Relaxed structures from a DFT study of interstitial O near the interface of amorphous Al2O3 on amorphous InGa3Zn2O8

They can include metastable forms and reference structures, such as a clean host or a free molecule. Learned potentials proposed many of the starting structures, and made any amorphous part.

A periodic cell (Al52Ga30In10O159Zn20), relaxed in HSE06:
271
Lattice="11 0 0 0 11 0 0 0 25.3497" pbc="T T T"
Ga 8.365 3.675 0.011
O 7.885 9.347 0.203
In 2.577 3.934 0.308
O 0.325 9.961 0.264
O 9.098 5.409 0.617
Zn 7.46 0.259 0.67
Zn 3.612 0.762 0.659
O 5.67 7.174 0.695
Ga 9.606 9.132 0.928
Ga 5.728 5.251 1.021
Ga 3.525 7.304 0.959
O 3.785 5.448 1.075
O 5.816 3.205 1.172
O 1.58 7.774 1.183
In 0.073 6.268 1.269
O 8.974 2.902 1.564
Zn 10.914 2.976 1.591
O 8.02 5.488 1.595
O 0.336 1.081 1.685
O 2.966 2.385 1.654
O 3.312 10.224 1.754
Zn 1.482 9.762 1.858
O 8.975 10.554 2.141
O 6.266 0.402 2.197
O 9.873 7.788 2.349
O 0.582 4.57 2.422
Ga 6.032 2.147 2.618
O 3.93 7.874 2.728
O 5.882 5.551 2.903
Ga 10.293 0.457 3.069
Zn 8.459 3.926 3.102
Zn 8.376 6.677 3.175
O 7.173 8.122 3.19
Ga 2.785 2.088 3.431
Ga 5.573 7.327 3.355
O 0.38 9.901 3.546
Ga 3.825 9.968 3.474
In 7.237 10.113 3.525
O 7.295 2.535 3.895
O 4.63 2.572 3.859
Zn 4.665 4.595 3.939
O 0.959 6.799 3.899
Ga 10.759 8.17 3.969
O 2.814 0.438 4.135
Ga 1.206 4.884 4.122
O 10.043 1.793 4.322
Zn 2.814 7.199 4.286
O 8.693 5.281 4.431
O 5.364 9.864 4.445
O 1.741 3.028 4.569
O 3.046 5.272 4.724
O 2.902 8.996 5.001
O 8.554 10.73 4.993
Zn 1.547 10.43 5.113
Ga 8.309 1.601 5.165
O 5.045 7.292 5.167
Ga 5.418 2.499 5.583
O 9.995 8.071 5.607
O 5.858 4.29 5.661
Zn 10.698 2.923 5.843
O 0.489 4.734 5.863
Ga 4.533 8.914 5.985
O 6.619 1.227 6.087
In 7.768 4.97 6.296
Zn 4.774 5.906 6.416
O 8.745 2.89 6.5
In 2.402 3.905 6.551
Zn 10.697 6.381 6.595
In 9.096 9.624 6.708
O 0.549 10.331 6.704
O 3.996 2.468 6.761
O 4.495 10.492 7.019
O 7.072 9.231 7.251
Ga 6.278 10.869 7.318
O 0.942 2.49 7.461
O 9.153 5.794 7.515
O 1.292 7.103 7.484
O 6.271 6.072 7.658
Zn 1.49 0.617 7.8
O 3.61 5.124 7.758
O 4.176 8.096 7.798
Ga 0.834 8.794 7.788
O 8.883 0.293 8.099
Ga 4.434 1.944 8.464
In 8.032 2.221 8.466
O 10.088 8.877 8.48
O 6.115 1.174 8.686
Zn 2.851 6.742 8.7
Ga 3.842 9.822 8.703
In 6.154 7.869 8.788
O 3.141 0.775 8.933
Ga 5.413 4.868 8.93
O 2.005 9.589 8.909
O 7.099 4.013 8.972
Ga 0.35 2.76 9.229
Zn 8.772 5.125 9.256
O 9.622 3.229 9.531
O 0.245 0.904 9.736
O 4.488 3.324 9.666
O 5.439 9.705 9.678
O 1.602 3.968 9.846
Ga 9.595 10.949 9.8
Ga 9.471 7.927 9.918
O 4.852 6.322 9.979
O 7.75 7.355 9.994
Zn 1.913 0.085 10.402
O 10.022 6.253 10.404
Zn 6.291 0.242 10.561
O 8.207 1.004 10.578
O 2.072 6.945 10.62
Ga 3.076 3.362 10.838
O 9.797 9.483 10.999
In 0.723 5.43 11.165
O 2.963 9.811 11.35
O 2.451 1.777 11.566
In 9.137 2.572 11.675
Zn 7.867 6.309 11.748
Ga 4.467 6.359 11.782
Ga 2.207 8.28 11.913
O 10.965 3.545 11.981
O 5.332 1.01 12.08
O 3.565 4.674 12.053
O 8.205 4.436 12.154
O 6.102 6.881 12.44
Zn 3.699 0.135 12.551
Ga 9.87 9.088 12.848
O 10.32 1.096 12.852
Ga 1.104 1.542 12.858
O 3.512 7.46 12.983
O 8.52 7.83 12.976
O 0.644 8.313 13.008
O 0.63 5.632 13.281
Ga 6.204 1.838 13.427
O 1.996 0.064 13.546
O 8.046 2.093 13.629
Ga 6.764 8.222 13.559
O 6.009 3.646 13.696
Al 0.062 4.043 13.693
Zn 4.14 4.13 13.777
Al 7.835 4.068 13.843
O 6.584 10.014 13.797
O 1.302 2.862 14.087
Al 0.725 7.037 14.278
O 9.739 10.012 14.433
Ga 9.464 0.933 14.597
O 9.562 4.014 14.607
O 7.526 5.579 14.81
Al 3.769 7.479 14.835
O 4.243 5.69 15.028
O 5.543 1.336 15.13
O 5.814 7.591 15.11
O 3.409 9.282 15.092
Al 2.046 10.453 15.177
O 2.119 6.76 15.258
O 10.36 7.258 15.33
Al 6.508 10.82 15.331
O 3.331 3.414 15.504
Al 5.912 5.769 15.642
Al 8.804 6.468 15.748
O 8.102 0.351 15.917
O 10.575 1.892 15.897
Al 1.478 2.501 15.858
Al 2.591 5.107 15.885
Al 9.991 8.972 15.925
O 2.32 0.951 16.048
O 0.892 4.265 16.142
O 8.318 8.197 16.098
O 0.71 9.628 16.05
Al 4.833 2.68 16.171
Al 9.892 3.554 16.408
O 5.872 4.103 16.497
O 5.789 9.778 16.529
Al 6.649 8.193 16.746
Al 4.123 9.339 16.737
O 8.179 2.845 16.949
O 9.067 5.161 16.941
O 4.112 7.626 16.99
O 6.773 6.349 17.185
Al 7.407 4.39 17.363
Al 8.068 1.187 17.485
O 4.393 1.904 17.649
O 2.726 5.299 17.62
O 2.941 10.171 17.613
O 1.634 2.509 17.812
Al 1.197 9.588 17.788
Al 2.762 0.994 17.916
Al 2.967 6.966 18.149
O 10.297 9.083 18.141
O 10.394 3.442 18.242
Al 1.277 4.331 18.226
O 6.645 0.579 18.337
O 1.5 7.928 18.254
O 9.471 0.797 18.487
O 6.962 8.506 18.469
O 0.987 0.178 18.602
Al 0.03 1.788 18.565
O 0.219 5.709 18.609
Al 7.363 6.809 18.936
Al 9.579 5.031 18.991
Al 10.857 7.407 18.992
O 7.625 4.724 19.089
O 9.099 6.828 19.118
Al 5.222 1.49 19.182
Al 6.489 10.011 19.406
Al 9.58 10.236 19.352
O 4.818 9.312 19.603
O 3.498 0.874 19.653
O 3.599 6.788 19.761
O 2.006 4.234 19.998
O 6.045 2.848 20.098
O 6.073 6.395 20.073
O 8.085 10.069 20.227
O 0.572 1.87 20.278
Al 1.101 0.122 20.485
Al 6.232 4.649 20.479
O 5.789 0.389 20.607
Al 5.021 7.798 20.603
O 2.203 9.702 20.582
O 9.874 4.696 20.749
O 0.287 7.449 20.715
Al 3.888 10.407 20.673
Al 3.062 5.463 20.762
O 10.552 10.3 20.786
Al 1.466 3.029 21.186
O 4.485 4.561 21.339
Al 6.633 1.732 21.427
Al 1.853 8.119 21.533
O 6.385 8.564 21.527
Al 0.219 5.778 21.59
O 8.326 2.2 21.843
O 1.987 6.258 21.895
O 3.731 8.227 21.859
Al 7.749 9.511 21.88
Al 8.871 3.96 22.002
O 7.288 4.799 21.975
O 2.831 2.385 22.156
O 1.136 0.349 22.279
O 0.691 4.029 22.363
O 4.03 10.902 22.491
Al 4.249 3.332 22.584
Al 10.754 10.136 22.593
O 9.233 8.992 22.718
O 7.221 0.039 22.837
O 5.732 2.392 22.801
Al 2.601 0.815 23.017
O 10.184 5.995 23.013
O 0.948 8.802 23.047
Al 8.553 1.29 23.391
Al 6.697 5.716 23.392
O 5.149 6.396 23.368
Al 4.337 7.901 23.452
Al 5.492 10.789 23.517
Al 9.424 7.431 23.599
O 9.347 3.614 23.726
O 10.054 0.455 23.832
Al 0.061 4.171 23.972
O 7.717 7.061 23.982
O 5.521 9.12 24.108
O 4.11 3.427 24.337
O 3.023 8.025 24.627
O 2.179 0.665 24.682
Al 5.766 2.621 24.721
O 6.709 4.469 24.708
O 7.623 1.875 24.805
Al 1.188 8.428 24.792
O 5.239 0.856 24.907
O 0.517 2.713 25.003
O 1.022 5.216 25.041
Al 6.71 8.148 25.013
O 10.38 7.775 25.056
Al 0.456 0.85 25.174

A periodic cell (Al52Ga30In10O159Zn20), relaxed in HSE06:
271
Lattice="11 0 0 0 11 0 0 0 25.3497" pbc="T T T"
Ga 8.364 3.675 0.012
O 7.887 9.348 0.204
In 2.576 3.936 0.309
O 0.325 9.962 0.264
O 9.102 5.407 0.617
Zn 7.467 0.261 0.674
Zn 3.612 0.762 0.659
O 5.67 7.175 0.695
Ga 9.607 9.132 0.928
Ga 5.727 5.252 1.02
Ga 3.526 7.306 0.959
O 3.785 5.449 1.076
O 5.816 3.205 1.173
O 1.581 7.775 1.183
In 0.075 6.269 1.269
O 8.973 2.9 1.565
Zn 10.914 2.977 1.591
O 8.024 5.488 1.594
O 0.337 1.082 1.685
O 2.966 2.385 1.654
O 3.312 10.224 1.753
Zn 1.482 9.763 1.859
O 8.975 10.555 2.141
O 6.267 0.401 2.197
O 9.874 7.788 2.349
O 0.584 4.57 2.421
Ga 6.031 2.146 2.618
O 3.931 7.875 2.728
O 5.883 5.55 2.902
Ga 10.293 0.458 3.07
Zn 8.458 3.926 3.103
Zn 8.377 6.676 3.175
O 7.175 8.122 3.192
Ga 2.784 2.087 3.431
Ga 5.574 7.326 3.355
O 0.38 9.902 3.546
Ga 3.825 9.967 3.473
In 7.237 10.113 3.527
O 7.294 2.535 3.896
O 4.63 2.571 3.859
Zn 4.667 4.594 3.938
O 0.961 6.799 3.898
Ga 10.76 8.17 3.969
O 2.814 0.437 4.134
Ga 1.207 4.883 4.121
O 10.042 1.795 4.321
Zn 2.816 7.198 4.286
O 8.694 5.28 4.431
O 5.364 9.864 4.445
O 1.741 3.027 4.57
O 3.047 5.27 4.723
O 2.901 8.995 5.001
O 8.556 10.73 4.993
Zn 1.547 10.429 5.113
Ga 8.309 1.602 5.165
O 5.044 7.291 5.167
Ga 5.419 2.499 5.582
O 9.996 8.07 5.607
O 5.859 4.29 5.661
Zn 10.698 2.924 5.842
O 0.49 4.734 5.863
Ga 4.532 8.914 5.984
O 6.62 1.227 6.087
In 7.769 4.97 6.297
Zn 4.774 5.905 6.416
O 8.745 2.89 6.5
In 2.403 3.904 6.55
Zn 10.697 6.38 6.596
In 9.098 9.625 6.709
O 0.55 10.331 6.704
O 3.996 2.467 6.761
O 4.495 10.491 7.019
O 7.074 9.232 7.253
Ga 6.277 10.869 7.317
O 0.941 2.489 7.462
O 9.154 5.793 7.516
O 1.292 7.101 7.486
O 6.271 6.071 7.658
Zn 1.489 0.617 7.801
O 3.611 5.124 7.758
O 4.177 8.096 7.798
Ga 0.835 8.793 7.789
O 8.885 0.294 8.101
Ga 4.434 1.944 8.464
In 8.032 2.221 8.465
O 10.089 8.874 8.479
O 6.115 1.173 8.686
Zn 2.852 6.742 8.7
Ga 3.842 9.822 8.703
In 6.155 7.869 8.788
O 3.14 0.775 8.933
Ga 5.413 4.867 8.93
O 2.006 9.589 8.911
O 7.099 4.012 8.975
Ga 0.35 2.76 9.229
Zn 8.772 5.125 9.257
O 9.622 3.228 9.532
O 0.245 0.904 9.738
O 4.488 3.323 9.667
O 5.439 9.704 9.679
O 1.602 3.967 9.847
Ga 9.595 10.95 9.803
Ga 9.471 7.926 9.917
O 4.852 6.321 9.979
O 7.75 7.355 9.995
Zn 1.914 0.085 10.403
O 10.021 6.253 10.406
Zn 6.29 0.242 10.561
O 8.206 1.004 10.58
O 2.073 6.945 10.622
Ga 3.076 3.362 10.839
O 9.797 9.483 10.999
In 0.723 5.429 11.165
O 2.963 9.811 11.352
O 2.452 1.777 11.567
In 9.137 2.572 11.675
Zn 7.867 6.309 11.749
Ga 4.466 6.36 11.781
Ga 2.207 8.28 11.913
O 10.965 3.544 11.982
O 5.332 1.011 12.08
O 3.565 4.673 12.053
O 8.205 4.436 12.155
O 6.101 6.88 12.44
Zn 3.699 0.135 12.552
Ga 9.869 9.087 12.848
O 10.319 1.096 12.853
Ga 1.104 1.542 12.858
O 3.511 7.46 12.983
O 8.518 7.83 12.976
O 0.643 8.313 13.009
O 0.63 5.632 13.282
Ga 6.205 1.837 13.427
O 1.996 0.064 13.547
O 8.046 2.093 13.63
Ga 6.763 8.222 13.558
O 6.009 3.645 13.698
Al 0.062 4.043 13.694
Zn 4.141 4.13 13.777
Al 7.835 4.068 13.844
O 6.583 10.014 13.798
O 1.302 2.861 14.087
Al 0.724 7.037 14.278
O 9.738 10.011 14.433
Ga 9.464 0.933 14.597
O 9.562 4.014 14.608
O 7.526 5.579 14.81
Al 3.769 7.479 14.836
O 4.243 5.69 15.028
O 5.543 1.336 15.13
O 5.814 7.591 15.11
O 3.409 9.282 15.092
Al 2.046 10.453 15.177
O 2.119 6.76 15.258
O 10.36 7.258 15.331
Al 6.508 10.82 15.332
O 3.331 3.414 15.505
Al 5.911 5.769 15.643
Al 8.803 6.468 15.749
O 8.101 0.351 15.917
O 10.574 1.891 15.898
Al 1.477 2.501 15.858
Al 2.59 5.107 15.885
Al 9.991 8.972 15.925
O 2.32 0.951 16.048
O 0.892 4.265 16.141
O 8.318 8.198 16.098
O 0.709 9.627 16.051
Al 4.832 2.68 16.171
Al 9.892 3.554 16.408
O 5.872 4.103 16.497
O 5.788 9.778 16.53
Al 6.648 8.193 16.746
Al 4.122 9.339 16.738
O 8.179 2.845 16.95
O 9.067 5.16 16.942
O 4.112 7.626 16.99
O 6.772 6.349 17.185
Al 7.407 4.389 17.363
Al 8.068 1.187 17.486
O 4.393 1.904 17.65
O 2.725 5.299 17.619
O 2.94 10.171 17.613
O 1.634 2.51 17.812
Al 1.197 9.588 17.789
Al 2.761 0.994 17.916
Al 2.967 6.966 18.149
O 10.297 9.083 18.142
O 10.394 3.442 18.242
Al 1.277 4.33 18.227
O 6.644 0.579 18.337
O 1.499 7.927 18.254
O 9.47 0.797 18.488
O 6.961 8.506 18.47
O 0.987 0.179 18.602
Al 0.03 1.788 18.566
O 0.219 5.708 18.609
Al 7.363 6.81 18.937
Al 9.579 5.031 18.992
Al 10.857 7.407 18.992
O 7.624 4.724 19.089
O 9.099 6.828 19.117
Al 5.221 1.49 19.182
Al 6.488 10.011 19.407
Al 9.579 10.236 19.353
O 4.818 9.312 19.603
O 3.498 0.874 19.653
O 3.599 6.788 19.761
O 2.006 4.234 19.999
O 6.044 2.848 20.099
O 6.073 6.395 20.074
O 8.085 10.068 20.227
O 0.573 1.871 20.278
Al 1.101 0.122 20.485
Al 6.231 4.649 20.479
O 5.789 0.389 20.607
Al 5.022 7.798 20.604
O 2.202 9.702 20.581
O 9.873 4.697 20.749
O 0.286 7.449 20.715
Al 3.888 10.406 20.674
Al 3.062 5.463 20.762
O 10.552 10.302 20.787
Al 1.466 3.03 21.186
O 4.485 4.562 21.339
Al 6.632 1.732 21.428
Al 1.852 8.12 21.533
O 6.384 8.565 21.529
Al 0.219 5.777 21.591
O 8.326 2.2 21.842
O 1.987 6.258 21.895
O 3.73 8.227 21.859
Al 7.748 9.512 21.881
Al 8.871 3.96 22.003
O 7.288 4.8 21.976
O 2.831 2.386 22.156
O 1.137 0.349 22.279
O 0.69 4.029 22.363
O 4.03 10.902 22.491
Al 4.248 3.334 22.585
Al 10.754 10.137 22.593
O 9.233 8.992 22.718
O 7.221 0.04 22.837
O 5.732 2.393 22.802
Al 2.602 0.816 23.017
O 10.186 5.994 23.015
O 0.948 8.802 23.047
Al 8.553 1.291 23.391
Al 6.697 5.717 23.393
O 5.15 6.397 23.368
Al 4.338 7.902 23.452
Al 5.492 10.789 23.518
Al 9.424 7.431 23.599
O 9.345 3.614 23.726
O 10.054 0.455 23.832
Al 0.058 4.175 23.972
O 7.718 7.062 23.984
O 5.521 9.121 24.109
O 4.11 3.429 24.337
O 3.024 8.026 24.627
O 2.179 0.666 24.682
Al 5.765 2.621 24.722
O 6.709 4.469 24.709
O 7.622 1.875 24.805
Al 1.189 8.429 24.792
O 5.236 0.857 24.906
O 0.515 2.715 25.003
O 1.023 5.218 25.041
Al 6.71 8.149 25.014
O 10.381 7.775 25.057
Al 0.456 0.851 25.175

A periodic cell (Al52Ga30In10O159Zn20, charge -1, net moment 1 μB), relaxed in HSE06:
271
Lattice="11 0 0 0 11 0 0 0 25.3497" pbc="T T T"
In 2.575 3.919 0.243
O 9.768 4.937 0.182
O 7.872 9.366 0.204
Ga 8.301 3.81 0.254
O 0.348 9.997 0.267
Zn 7.317 0.27 0.498
O 5.642 7.208 0.649
Zn 3.663 0.782 0.651
Ga 3.53 7.302 0.936
Ga 9.616 9.148 0.923
Ga 5.712 5.277 0.996
O 3.8 5.445 1.059
O 5.884 3.213 1.162
In 0.14 6.228 1.169
O 1.6 7.801 1.17
Zn 10.839 3.062 1.535
O 3.033 2.398 1.631
O 7.753 5.388 1.593
O 0.359 1.145 1.7
O 8.902 2.833 1.728
O 3.35 10.236 1.739
Zn 1.516 9.768 1.848
O 6.32 0.409 2.17
O 9.036 10.496 2.181
O 9.885 7.712 2.306
O 0.64 4.585 2.415
Ga 6.083 2.148 2.606
O 3.942 7.877 2.725
O 5.855 5.57 2.905
Ga 10.326 0.473 3.05
Zn 8.371 6.593 3.057
O 7.209 8.088 3.173
Zn 8.534 3.813 3.285
Ga 2.803 2.084 3.396
Ga 5.587 7.351 3.372
O 0.402 9.881 3.53
Ga 3.855 9.976 3.463
In 7.291 10.092 3.463
O 4.655 2.559 3.842
Zn 4.668 4.568 3.93
O 0.988 6.807 3.943
Ga 10.751 8.144 3.925
O 7.24 2.478 4.017
O 2.822 0.435 4.114
Ga 1.238 4.892 4.11
Zn 2.833 7.215 4.29
O 10.036 1.764 4.356
O 8.691 5.282 4.435
O 5.41 9.861 4.411
O 1.779 3.028 4.555
O 3.078 5.281 4.738
O 2.951 9.008 5.008
O 8.528 10.685 5.024
Zn 1.56 10.405 5.089
Ga 8.327 1.537 5.24
O 5.087 7.302 5.183
Ga 5.499 2.486 5.549
O 10.005 8.05 5.58
O 5.875 4.298 5.656
Zn 10.714 2.923 5.845
O 0.512 4.72 5.85
Ga 4.587 8.928 5.978
O 6.664 1.236 6.209
In 7.766 4.979 6.319
Zn 4.773 5.902 6.408
O 8.779 2.882 6.524
In 2.44 3.88 6.521
Zn 10.715 6.371 6.565
O 4.051 2.462 6.733
In 9.084 9.563 6.706
O 0.571 10.316 6.691
O 4.543 10.483 7.029
O 7.072 9.185 7.275
Ga 6.321 10.843 7.399
O 0.965 2.483 7.453
O 9.173 5.794 7.515
O 1.306 7.087 7.473
O 6.269 6.061 7.662
Zn 1.502 0.608 7.771
O 3.619 5.108 7.758
O 4.184 8.084 7.804
Ga 0.849 8.779 7.771
O 8.842 0.254 8.114
Ga 4.443 1.928 8.44
In 8.027 2.211 8.479
O 10.101 8.838 8.457
O 6.112 1.163 8.749
Zn 2.848 6.725 8.701
Ga 3.852 9.802 8.695
In 6.147 7.844 8.807
O 3.142 0.758 8.899
Ga 5.404 4.849 8.923
O 2.015 9.559 8.911
O 7.104 4.009 8.958
Ga 0.359 2.745 9.214
Zn 8.788 5.116 9.257
O 9.637 3.223 9.541
O 0.242 0.887 9.714
O 4.48 3.303 9.656
O 5.451 9.698 9.682
Ga 9.583 10.954 9.814
O 1.594 3.943 9.871
Ga 9.483 7.905 9.902
O 4.858 6.301 9.986
O 7.762 7.331 9.991
Zn 1.919 0.06 10.372
O 10.04 6.241 10.406
Zn 6.288 0.245 10.588
O 8.215 1.019 10.597
O 2.087 6.908 10.637
Ga 3.076 3.332 10.84
O 9.789 9.469 10.983
In 0.717 5.394 11.207
O 2.967 9.793 11.341
O 2.45 1.729 11.535
In 9.17 2.591 11.696
Zn 7.847 6.306 11.744
Ga 4.445 6.349 11.785
Ga 2.204 8.266 11.907
O 5.326 0.999 12.104
O 10.965 3.562 12.077
O 8.168 4.432 12.135
O 3.574 4.646 12.053
O 6.083 6.887 12.436
Zn 3.693 0.111 12.555
O 10.316 1.049 12.823
Ga 1.099 1.486 12.831
Ga 9.861 9.082 12.834
O 3.503 7.458 12.995
O 8.505 7.828 12.973
O 0.632 8.308 12.992
O 0.699 5.632 13.305
Ga 6.21 1.825 13.444
O 1.999 0.017 13.553
O 8.053 2.083 13.628
Ga 6.751 8.219 13.562
O 6.009 3.632 13.712
Al 0.163 4.051 13.843
Zn 4.137 4.111 13.782
Al 7.835 4.072 13.832
O 6.579 10.01 13.813
O 1.388 2.782 14.033
Al 0.739 7.051 14.278
O 9.724 10.005 14.42
Ga 9.458 0.927 14.582
O 9.544 4.023 14.589
O 7.513 5.582 14.802
Al 3.773 7.492 14.855
O 4.228 5.689 15.022
O 5.546 1.329 15.148
O 5.81 7.585 15.118
O 3.433 9.288 15.128
Al 2.065 10.448 15.201
O 2.119 6.803 15.285
O 10.357 7.263 15.311
Al 6.504 10.809 15.354
O 3.333 3.417 15.517
Al 5.9 5.766 15.642
Al 8.804 6.465 15.727
Al 1.505 2.509 15.814
O 8.103 0.347 15.922
O 10.578 1.907 15.853
O 0.856 4.288 15.853
Al 2.56 5.117 15.852
Al 9.987 8.975 15.904
O 2.32 0.96 16.053
O 8.322 8.192 16.101
O 0.697 9.637 16.053
Al 4.831 2.676 16.181
Al 9.865 3.55 16.374
O 5.865 4.103 16.5
O 5.792 9.758 16.545
Al 6.658 8.183 16.759
Al 4.129 9.325 16.8
O 8.175 2.847 16.941
O 9.063 5.166 16.929
O 4.1 7.603 16.999
O 6.768 6.337 17.185
Al 7.402 4.394 17.357
Al 8.05 1.187 17.494
O 2.656 5.28 17.594
O 2.913 10.184 17.6
O 4.386 1.905 17.658
O 1.631 2.576 17.77
Al 1.179 9.608 17.797
Al 2.751 1.012 17.913
Al 2.931 6.949 18.136
O 10.419 3.476 18.197
O 10.303 9.112 18.169
O 6.638 0.57 18.34
O 1.492 7.945 18.256
Al 1.292 4.336 18.354
O 9.485 0.839 18.465
O 6.961 8.481 18.483
O 0.988 0.227 18.587
Al 0.032 1.823 18.556
O 0.225 5.733 18.577
Al 7.357 6.789 18.95
Al 9.587 5.053 18.955
Al 10.851 7.426 19.002
O 7.633 4.714 19.083
O 9.097 6.832 19.106
Al 5.224 1.473 19.186
Al 9.595 10.293 19.355
O 4.746 9.294 19.504
Al 6.47 9.938 19.478
O 3.452 0.888 19.651
O 3.585 6.757 19.737
O 6.049 2.797 20.125
O 1.981 4.267 20.069
O 6.052 6.362 20.063
O 8.103 10.16 20.208
O 0.58 1.934 20.268
Al 1.124 0.177 20.478
Al 6.22 4.603 20.478
Al 4.998 7.792 20.528
O 5.709 0.335 20.577
O 2.184 9.724 20.573
Al 3.885 10.406 20.648
O 9.92 4.699 20.698
O 0.285 7.453 20.718
Al 3.072 5.484 20.812
O 10.569 10.355 20.785
Al 1.406 3.074 21.285
O 4.488 4.551 21.341
O 6.415 8.658 21.297
Al 6.666 1.594 21.474
Al 1.835 8.159 21.529
Al 0.242 5.779 21.623
O 8.347 2.165 21.729
O 3.753 8.264 21.814
Al 8.872 3.928 21.879
O 7.31 4.804 21.934
O 2.006 6.319 21.915
Al 7.742 9.598 21.858
O 2.819 2.421 22.175
O 1.137 0.411 22.267
O 0.675 4.11 22.45
O 4 10.918 22.488
Al 4.274 3.315 22.581
Al 10.745 10.215 22.6
O 7.113 0.075 22.73
O 9.213 9.058 22.715
O 5.751 2.378 22.788
Al 2.599 0.85 23.019
O 10.155 6.036 22.992
O 0.939 8.858 23.039
O 5.194 6.434 23.28
Al 8.826 1.717 23.44
Al 6.73 5.719 23.355
Al 4.334 7.907 23.416
O 9.363 3.454 23.534
Al 5.481 10.805 23.472
Al 9.425 7.484 23.575
O 10.107 0.545 23.85
O 7.733 7.074 23.978
O 5.549 9.12 24.023
Al 10.902 4.37 24.098
O 4.164 3.409 24.334
O 3.038 8.059 24.602
O 2.21 0.705 24.69
Al 5.84 2.645 24.688
O 6.716 4.49 24.668
O 7.675 1.964 24.808
Al 1.199 8.462 24.78
O 5.324 0.837 24.914
O 1.236 5.335 24.926
O 0.545 2.786 25.025
O 10.376 7.817 25.037
Al 6.707 8.166 24.983
Al 0.492 0.918 25.197
